Relaxed structures from a DFT study of antisite disorder in CoSi (P213); long-range order parameter 0.50, where 1 is ordered and 0 random, begun with parallel moments

They can include metastable forms, forms that only their symmetry keeps from distorting, and reference structures, such as a clean host or a free molecule. Many lattices were held, and may come from another functional. Learned potentials proposed many of the starting structures, and made any amorphous part.

A periodic cell (96 Co and 96 Si atoms, net moment 6.5 μB), relaxed in PBEsol with the lattice free:
192
Lattice="-0.1887 -8.7412 -8.994 0.0121 -8.9053 9.1576 -13.4517 -0.1324 -0.1505" pbc="T T T"
Si -8.465 -10.029 -7.819
Si -6.457 -8.573 -7.685
Co -10.568 -8.651 -7.549
Co -5.409 -10.508 -7.07
Co -2.056 -8.05 -7.047
Co -0.336 -10.223 -6.727
Si -13.29 -8.179 -6.307
Si -2.9 -10.195 -6.211
Si -8.853 -7.824 -6.156
Si -11.614 -9.987 -5.972
Si -3.873 -7.062 -5.98
Co -7.356 -9.439 -5.776
Si -12.87 -12.044 -5.6
Si -8.711 -11.397 -5.514
Si -6.298 -7.441 -5.375
Co -10.935 -7.288 -5.405
Si -9.646 -5.38 -5.153
Co -1.608 -11.717 -4.93
Co -6.464 -11.622 -4.928
Si -4.962 -9.853 -4.935
Co -10.78 -11.924 -4.779
Co -9.85 -9.477 -4.746
Si -2.083 -7.93 -4.688
Co -0.193 -6.528 -4.604
Si -0.636 -9.9 -4.289
Co -4.017 -12.158 -4.226
Co -12.308 -8.718 -4.203
Co -2.766 -5.878 -4.141
Co -4.446 -7.845 -3.976
Si -7.391 -5.779 -3.904
Co -2.874 -9.869 -3.821
Co -8.183 -7.91 -3.841
Si -11.734 -5.911 -3.726
Co -12.839 -12.902 -3.464
Co -8.528 -12.687 -3.499
Si -7.678 -10.21 -3.542
Co -10.906 -3.707 -3.391
Si -11.861 -10.663 -3.29
Si -4.79 -5.479 -3.276
Si -2.012 -3.9 -3.332
Co -2.022 -13.136 -3.061
Si -5.913 -12.592 -2.971
Co -10.524 -7.921 -2.839
Co -9.369 -5.691 -2.842
Co -0.891 -8.355 -2.695
Si -6.226 -8.023 -2.713
Co -5.244 -14.955 -2.57
Si -10.626 -12.812 -2.593
Co -5.228 -10.364 -2.649
Co -9.706 -10.574 -2.496
Co -0.548 -5.765 -2.455
Si -2.908 -7.383 -2.287
Co -0.984 -10.912 -2.217
Si -3.309 -11.546 -2.051
Si -13.18 -3.694 -2.119
Si -8.806 -3.401 -2.133
Co -6.755 -4.753 -2.005
Si -12.593 -7.55 -1.742
Si -9.204 -15.781 -1.633
Co -2.835 -5.258 -1.639
Co -4.423 -3.343 -1.604
Si -3.113 -14.315 -1.537
Si -8.622 -7.495 -1.526
Co -11.701 -5.385 -1.51
Co -7.098 -13.591 -1.365
Co -7.426 -9.513 -1.414
Si -12.776 -12.118 -1.308
Co -11.898 -9.698 -1.296
Co -2.807 -9.385 -1.315
Si -8.385 -11.786 -1.211
Si -11.012 -3.254 -1.086
Si -2.255 -2.997 -1.019
Si -6.457 -2.674 -0.939
Co -1.213 -13.202 -0.833
Si -4.875 -5.528 -0.792
Si -5.812 -11.569 -0.671
Si -5.013 -9.089 -0.743
Co -9.586 -1.586 -0.697
Co -2.113 -16.346 -0.639
Si -0.65 -9.299 -0.565
Co -6.375 -7.253 -0.609
Si -9.557 -5.369 -0.595
Co -6.013 -16.561 -0.488
Si -13.337 -15.205 -0.549
Co -1.359 -7.094 -0.498
Si -5.24 -14.321 -0.356
Si -10.467 -14.169 -0.393
Co -10.718 -11.854 -0.438
Si -9.638 -9.668 -0.362
Co -0.267 -1.996 -0.395
Co -10.757 -7.555 -0.269
Co -0.771 -4.708 -0.276
Si -4.486 -1.193 -0.21
Si -1.96 -11.201 0.003
Co -8.162 -3.464 0.086
Co -8.535 -16.98 0.209
Co -3.725 -12.638 0.16
Co -3.803 -7.451 0.251
Si -2.027 -0.828 0.339
Si -7.076 -5.387 0.406
Co -13.083 -17.269 0.523
Si -12.55 -6.152 0.466
Si -7.561 -14.983 0.644
Co -12.551 -13.369 0.602
Co -8.695 -13.052 0.593
Si -11.73 -1.611 0.556
Si -2.197 -14.559 0.722
Co -8.571 -6.9 0.71
Si -2.65 -5.543 0.721
Si -3.894 -16.559 0.771
Co -7.597 -10.805 0.775
Si -12.186 -10.603 0.814
Si -4.191 -3.468 0.799
Co -3.682 -9.924 0.942
Si -7.266 -8.643 0.874
Co -12.947 -8.358 0.881
Co -10.991 -4.382 0.854
Co -6.26 -12.932 1.086
Si -13.129 -3.732 1.099
Co -1.98 -3.106 1.311
Co -5.059 -5.53 1.424
Si -11.714 -15.558 1.505
Co -1.378 -12.661 1.638
Si -1.868 -8.072 1.566
Co -5.495 -15.357 1.726
Si -10.632 -12.827 1.678
Co -0.911 -10.21 1.732
Si -10.726 -8.613 1.668
Co -9.625 -15.044 1.793
Co -9.901 -10.701 1.828
Si -5.59 -10.601 1.791
Si -10.367 -6.295 1.815
Si -6.544 -3.552 1.801
Co -9.985 -2.487 1.776
Co -0.376 -15.003 1.958
Co -0.808 -5.993 2.096
Co -8.74 -4.725 2.121
Si -3.328 -11.602 2.406
Si -4.875 -8.189 2.352
Co -3.271 -13.936 2.521
Si -8.225 -12.14 2.533
Si -13.102 -12.042 2.737
Co -3.299 -6.615 2.784
Si -8.089 -7.098 2.902
Co -7.446 -14.291 3.04
Co -12.088 -9.859 2.981
Co -6.95 -9.07 3.047
Si -2.558 -4.472 2.971
Si -5.312 -13.584 3.123
Si -12.816 -7.561 3.077
Co -11.789 -13.904 3.176
Co -2.936 -9.293 3.182
Co -11.913 -5.349 3.175
Co -6.357 -11.749 3.484
Si -4.945 -4.795 3.493
Si -1.299 -13.791 3.609
Si -9.318 -9.353 3.601
Si -7.293 -4.914 3.757
Si -10.257 -11.567 3.907
Co -1.732 -11.506 3.919
Si -0.811 -9.504 3.937
Co -10.594 -7.442 3.863
Co -5.992 -6.734 3.916
Co -1.497 -7.338 4.187
Si -9.759 -5.319 4.171
Si -0.57 -5.273 4.29
Co -5.115 -10.031 4.504
Co -4.001 -12.504 4.649
Co -13.283 -12.937 4.884
Co -8.289 -12.611 4.881
Si -7.385 -10.313 4.922
Si -12.314 -10.903 5.011
Co -3.814 -8.037 5.026
Si -3.267 -5.858 5.034
Co -12.85 -8.628 5.226
Co -8.406 -8.056 5.285
Si -3.138 -10.373 5.376
Si -11.931 -6.366 5.427
Si -6.036 -8.224 5.648
Si -5.864 -11.999 5.725
Co -9.374 -10.436 5.821
Si -7.347 -6.089 5.846
Si -10.626 -8.567 5.931
Si -1.817 -8.337 6.113
Co -1.001 -10.629 6.248
Co -0.495 -6.407 6.495
Co -5.578 -9.971 7.014
Co -11.748 -10.236 7.1
Si -7.782 -9.33 7.328
Si -3.967 -8.076 7.271
Si -0.084 -8.821 7.581
Si -10.727 -8.504 8.396

A periodic cell (96 Co and 96 Si atoms, net moment 3.2 μB), relaxed in PBEsol with the lattice free:
192
Lattice="4.4199 -9.264 4.7862 13.0251 4.2188 -0.5922 -0.5126 3.9775 13.561" pbc="T T T"
Si 9.866 2.353 0.053
Co 5.275 0.974 0.222
Co 2.52 0.581 0.457
Co 12.21 2.545 0.961
Co 3.443 -1.849 1.284
Si 7.218 0.474 1.584
Co 10.573 -1.215 2.202
Si 5.225 1.821 2.231
Co 5.413 -0.688 2.29
Si 13.639 1.303 2.33
Co 9.937 3.142 2.447
Si 6.759 -2.651 2.479
Si 3.327 0.277 2.496
Si 9.333 0.809 2.632
Co 1.322 -0.677 2.75
Si 14.69 -1.204 2.935
Co 4.774 -3.524 2.967
Co 8.888 -2.948 3.174
Si 12.22 3.354 3.181
Co 11.399 1.206 3.277
Co 7.234 1.968 3.358
Si 12.31 -1.413 3.512
Co 7.697 -0.635 3.566
Si 15.902 -3.38 3.68
Co 11.335 -3.379 3.981
Si 7.86 -4.712 4.094
Co 3.518 -1.262 4.105
Co 4.601 1.107 4.177
Co 2.721 -3.541 4.281
Co 13.468 0.261 4.323
Si 3.953 -5.359 4.573
Si 9.985 -1.629 4.58
Si 5.639 -0.848 4.634
Si 10.144 2.642 4.711
Co 6.925 -2.739 4.752
Co 13.422 -4.854 5.024
Si 1.502 -1.694 5.038
Si 5.745 2.998 5.024
Si 9.934 -5.912 5.06
Co 0.647 0.444 5.065
Co 9.305 0.452 5.061
Si 4.768 -2.977 5.173
Si 14.188 -2.685 5.301
Si 7.074 0.87 5.321
Si 11.484 0.347 5.426
Co 12.459 2.449 5.393
Co 4.49 -8.672 5.452
Si 11.677 4.59 5.504
Si 5.77 -6.686 5.556
Co 9.177 -3.669 5.591
Co 12.299 -1.692 5.734
Si 2.969 0.386 5.678
Si 15.19 0.036 5.823
Co 8.127 2.779 5.797
Co 3.494 2.659 5.903
Co 7.885 -6.115 6.086
Si 15.534 -4.597 6.064
Si 11.35 -3.623 6.222
Si 8.092 -1.281 6.177
Si 12.184 -5.965 6.433
Co 3.456 -6.614 6.454
Si 6.96 -4.054 6.491
Co 5.179 0.878 6.545
Co 3.294 -2.091 6.568
Co 13.128 0.525 6.92
Co 10.287 1.612 6.942
Co 5.988 -1.755 6.951
Co 10.175 -1.345 7.086
Si 14.407 2.483 7.111
Si 9.785 3.782 7.089
Co 5.501 3.373 7.226
Co 13.366 -3.761 7.316
Co 14.576 -1.495 7.253
Si 0.805 1.1 7.32
Co 10.121 -5.287 7.359
Co 7.668 0.725 7.455
Si 12.079 2.924 7.606
Co 5.758 -5.612 7.656
Si 4.642 -3.519 7.731
Co 11.362 5.315 7.661
Si 4.953 -7.837 7.751
Si 9.041 -3.228 7.766
Si 4.274 -0.613 7.934
Si 7.56 3.274 7.929
Si 12.474 -1.722 7.97
Si 3.489 3.449 8.103
Co 15.792 -3.708 8.178
Si 7.924 -6.076 8.43
Co 11.1 -3.354 8.499
Si 11.364 0.362 8.452
Co 2.879 1.307 8.626
Si 5.816 1.494 8.635
Si 3.603 -5.753 8.667
Co 2.553 -3.491 8.68
Co 13.665 4.121 8.7
Si 12.301 -5.176 8.777
Si 6.823 -3.337 8.841
Si 6.94 -0.848 8.953
Si 9.929 2.211 9.111
Co 9.207 -0.014 9.182
Co 9.119 4.537 9.158
Co 13.453 -0.133 9.262
Si 14.641 -2.12 9.492
Si 1.084 2.338 9.558
Co 8.938 -4.384 9.671
Co 4.945 -4.383 9.811
Si 10.175 -1.891 9.83
Si 14.397 1.851 9.752
Co 7.835 2.052 9.775
Si 11.397 4.399 9.776
Si 5.844 -6.603 9.852
Co 12.168 2.241 9.895
Co 13.921 -4.284 9.999
Co 4.848 -0.188 10.028
Co 12.08 6.538 9.972
Si 3.934 -2.395 10.236
Co 12.463 -2.224 10.231
Co 16.819 -2.522 10.254
Si 6.964 3.976 10.346
Si 2.657 -0.092 10.417
Si 3.589 2.683 10.469
Co 7.989 -2.336 10.631
Co 15.633 -0.133 10.563
Co 11.41 0.032 10.66
Si 9.8 6.482 10.729
Co 11.29 -4.211 10.807
Si 6.906 -4.377 11.032
Co 7.366 0.059 11.014
Co 9.979 3.195 11.11
Si 9.369 1.029 11.334
Co 14.189 3.481 11.364
Si 6.006 -1.654 11.485
Si 13.144 5.387 11.5
Si 13.648 -0.905 11.559
Si 5.617 1.258 11.611
Co 1.527 2.996 11.686
Co 8.646 4.976 11.665
Co 5.247 3.429 11.782
Co 10.641 -1.87 12.009
Co 13.378 1.202 12.012
Si 9.28 -3.688 12.127
Si 13.017 -3.318 12.081
Si 11.949 2.941 12.147
Co 4.67 -3.344 12.212
Co 7.643 2.543 12.225
Co 5.759 -5.901 12.265
Si 16.48 -1.652 12.302
Si 11.616 7.307 12.268
Co 4.127 -0.591 12.421
Co 10.996 5.147 12.372
Si 8.37 -1.159 12.521
Si 2.622 -2.245 12.761
Si 11.267 0.283 12.792
Si 6.773 4.876 12.751
Si 2.406 0.931 12.905
Si 3.392 3.288 12.938
Co 7.172 -3.233 13.087
Co 15.389 0.071 13.101
Co 11.16 -3.946 13.314
Co 9.983 2.071 13.372
Co 14.253 -2.086 13.467
Co 6.65 0.293 13.603
Co 13.152 4.437 13.672
Si 5.776 2.559 13.774
Si 5.274 -2.005 13.875
Co 8.663 4.21 13.911
Si 11.929 -1.959 13.972
Co 9.474 -1.983 14.191
Si 13.439 -0.001 14.228
Si 0.793 2.589 14.153
Si 4.494 0.496 14.329
Co 14.301 2.237 14.269
Co 8.962 -4.597 14.42
Si 10.909 4.401 14.533
Si 8.957 0.369 14.619
Si 12.031 2.145 14.592
Co 4.638 -4.799 14.68
Co 7.774 2.27 14.764
Si 7.387 -1.665 15.001
Co 11.205 0.012 15.004
Si 6.798 -4.231 15.145
Si 3.283 -2.992 15.394
Co 15.246 -0.706 15.435
Si 2.216 0.018 15.48
Co 10.983 -3.116 15.672
Si 5.032 -1.604 16.29
Si 8.887 -3.511 16.428
Co 9.359 -1.232 16.488
Co 13.197 0.734 16.488
Si 11.753 -1.378 16.78
Si 4.962 -4.254 16.925
Co 6.772 -2.774 17.082

A periodic cell (96 Co and 96 Si atoms, net moment 5.6 μB), relaxed in PBEsol with the lattice free:
192
Lattice="0.0718 -8.8019 -8.9589 -0.0521 -8.9522 9.1079 -13.5335 -4.4241 0.1297" pbc="T T T"
Co -5.062 -10.046 -7.668
Co -0.173 -10.167 -7.548
Si -1.314 -8.236 -7.521
Si -12.174 -12.815 -7.199
Si -5.841 -12.42 -7.178
Co -10.071 -11.029 -6.932
Co -3.518 -7.687 -6.594
Co -3.702 -11.939 -6.393
Co 0.021 -6.769 -6.408
Co -2.403 -9.814 -6.142
Co -7.387 -13.802 -6.043
Si -9.716 -13.141 -5.96
Si -7.965 -11.435 -6.039
Co -6.977 -9.425 -5.709
Co -11.645 -14.438 -5.63
Si -4.68 -9.8 -5.41
Si -5.301 -13.969 -5.178
Si -0.365 -10.238 -5.222
Co -11.376 -11.849 -5.132
Si -1.491 -7.885 -5.09
Co -5.928 -11.694 -5.046
Co -1.669 -11.994 -4.831
Co -9.458 -15.309 -4.687
Co -9.382 -10.234 -4.677
Co -3.493 -8.463 -4.136
Si -8.203 -8.419 -3.999
Co -0.186 -6.075 -4.049
Co -13.008 -12.981 -3.904
Co -8.362 -12.564 -3.939
Co -3.902 -12.795 -3.806
Si -7.576 -14.688 -3.666
Si -7.207 -10.558 -3.6
Si -2.93 -10.604 -3.641
Si -11.429 -10.046 -3.636
Si -2.624 -6.136 -3.634
Co -13.016 -16.936 -3.49
Si -1.243 -4.074 -3.481
Si -10.555 -13.098 -3.431
Co -5.88 -8.734 -3.432
Si -12.039 -14.988 -3.303
Co -5.377 -14.9 -3.106
Si -6.09 -12.746 -3.057
Si -8.676 -16.848 -3.017
Co -0.857 -14.817 -3.011
Co -0.724 -10.5 -2.834
Co -1.505 -7.998 -2.818
Si -3.103 -14.752 -2.699
Si -10.974 -17.344 -2.613
Co -1.744 -12.754 -2.56
Si -6.123 -6.737 -2.588
Co -5.113 -10.837 -2.526
Co -9.769 -9.007 -2.437
Si -9.159 -11.203 -2.309
Co -10.287 -5.942 -2.303
Co -5.046 -4.783 -2.263
Co -9.977 -15.144 -2.206
Co -6.647 -16.767 -2.137
Co -3.902 -7.234 -2.103
Si -13.139 -11.561 -1.806
Si -12.262 -7.195 -1.847
Co -2.688 -4.683 -1.84
Co -12.367 -9.418 -1.708
Co -7.755 -5.407 -1.667
Co -7.415 -13.789 -1.572
Co -12.001 -13.548 -1.628
Co -2.976 -9.513 -1.625
Si -13.06 -20.171 -1.452
Co -7.379 -9.618 -1.447
Si -1.464 -2.826 -1.373
Co -4.246 -16.303 -1.283
Si -3.522 -11.84 -1.319
Si -8.534 -7.473 -1.273
Co -12.359 -16.214 -1.202
Si -5.16 -8.937 -1.239
Co -11.34 -18.693 -0.948
Si -5.111 -14.05 -0.921
Co -10.989 -11.398 -0.873
Si -0.775 -9.244 -0.911
Co -8.4 -18.069 -0.698
Co -1.709 -16.269 -0.719
Co -0.296 -13.775 -0.723
Si -6.229 -11.823 -0.688
Co -1.37 -11.438 -0.662
Si -0.83 -5.23 -0.671
Si -8.359 -15.713 -0.618
Co -2.847 -13.908 -0.555
Si -9.828 -13.498 -0.589
Co -1.83 -7.148 -0.594
Si -6.339 -4.083 -0.604
Co -10.631 -7.766 -0.362
Si -9.737 -4.927 -0.373
Si -9.551 -9.725 -0.263
Si -3.996 -6 -0.331
Si -5.969 -17.636 -0.175
Co -8.443 -11.748 -0.208
Co -11.42 -21.002 -0.109
Si -10.432 -16.729 -0.12
Co -11.902 -5.611 -0.082
Si -9.611 -19.759 0.081
Co -6.313 -15.532 0.129
Co -13.374 -7.82 0.239
Si -7.036 -19.657 0.342
Si -11.98 -14.602 0.28
Co -4.3 -3.889 0.255
Si -3.464 -17.73 0.364
Co -2.645 -2.046 0.408
Si -11.948 -9.566 0.523
Co -12.964 -12.471 0.632
Si -2.743 -10.285 0.603
Co -3.947 -8.253 0.632
Si -3.943 -15.323 0.75
Si -7.488 -5.968 0.669
Co -4.451 -12.325 0.845
Si -7.286 -10.186 0.811
Co -8.239 -8.187 0.841
Si -13.299 -16.604 0.911
Co -8.234 -3.739 0.897
Si -1.203 -14.853 0.968
Si -12.159 -19.2 1.162
Si -6.06 -7.908 1.175
Si -10.935 -11.625 1.329
Co -9.99 -14.809 1.453
Co -1.848 -12.817 1.522
Si -4.988 -10.163 1.537
Co -0.599 -10.121 1.527
Si -1.54 -7.887 1.517
Co -2.727 -5.83 1.502
Si -11.565 -7.144 1.565
Co -9.604 -6.064 1.628
Co -5.268 -5.912 1.641
Co -0.285 -5.776 1.627
Si -8.6 -18.214 1.738
Si -1.704 -3.673 1.69
Si -7.577 -14.921 1.798
Si -8.634 -12.806 1.757
Co -9.116 -10.622 2.071
Si -5.936 -16.841 2.168
Si -10.59 -16.921 2.332
Co -5.332 -14.66 2.376
Si -12.038 -13.774 2.466
Si -3.271 -11.729 2.771
Co -11.497 -9.852 2.779
Co -2.937 -9.458 2.831
Co -13.233 -7.865 2.831
Si -3.856 -7.318 2.833
Si -3.148 -14.329 2.935
Si -5.517 -12.425 2.906
Co -6.99 -9.248 2.884
Si -7.958 -7.187 2.877
Co -8.601 -16.388 3.008
Co -12.499 -16.024 2.969
Si -0.365 -13.477 3.174
Co -11.754 -18.459 3.299
Si -12.834 -11.642 3.256
Si -9.932 -14.269 3.642
Co -7.32 -13.44 3.618
Si -2.791 -5.075 3.623
Si -0.792 -9.439 3.702
Si -9.337 -9.067 3.68
Co -1.674 -7.122 3.73
Co -1.393 -11.562 3.811
Si -7.835 -11.205 3.947
Si -5.045 -9.944 3.928
Si -11.371 -7.852 3.949
Si -0.323 -5.196 3.929
Si -10.4 -11.438 4.043
Co -6.636 -15.902 4.257
Si -5.272 -14.242 4.638
Si -6.098 -7.899 4.612
Co -10.413 -16.363 4.665
Co -3.443 -12.953 4.759
Si -12.103 -14.871 4.982
Co -3.815 -8.172 4.964
Si -2.879 -10.567 5.144
Co -12.763 -17.033 5.206
Si -8.45 -14.991 5.31
Co -9.17 -12.844 5.293
Co -13.148 -12.676 5.267
Co -11.938 -10.447 5.395
Co -5.209 -11.402 5.622
Co -9.279 -10.211 5.694
Si -6.973 -12.788 5.895
Si -1.692 -8.135 5.951
Co -0.575 -10.487 6.086
Si -7.159 -10.259 6.427
Si -4.901 -9.374 6.523
Si -10.583 -11.791 6.712
Si -12.225 -13.62 7.068
Co -2.728 -9.679 7.23
Si -3.968 -11.684 7.509
Co -8.226 -11.867 7.585
Si -0.724 -9.506 8.45
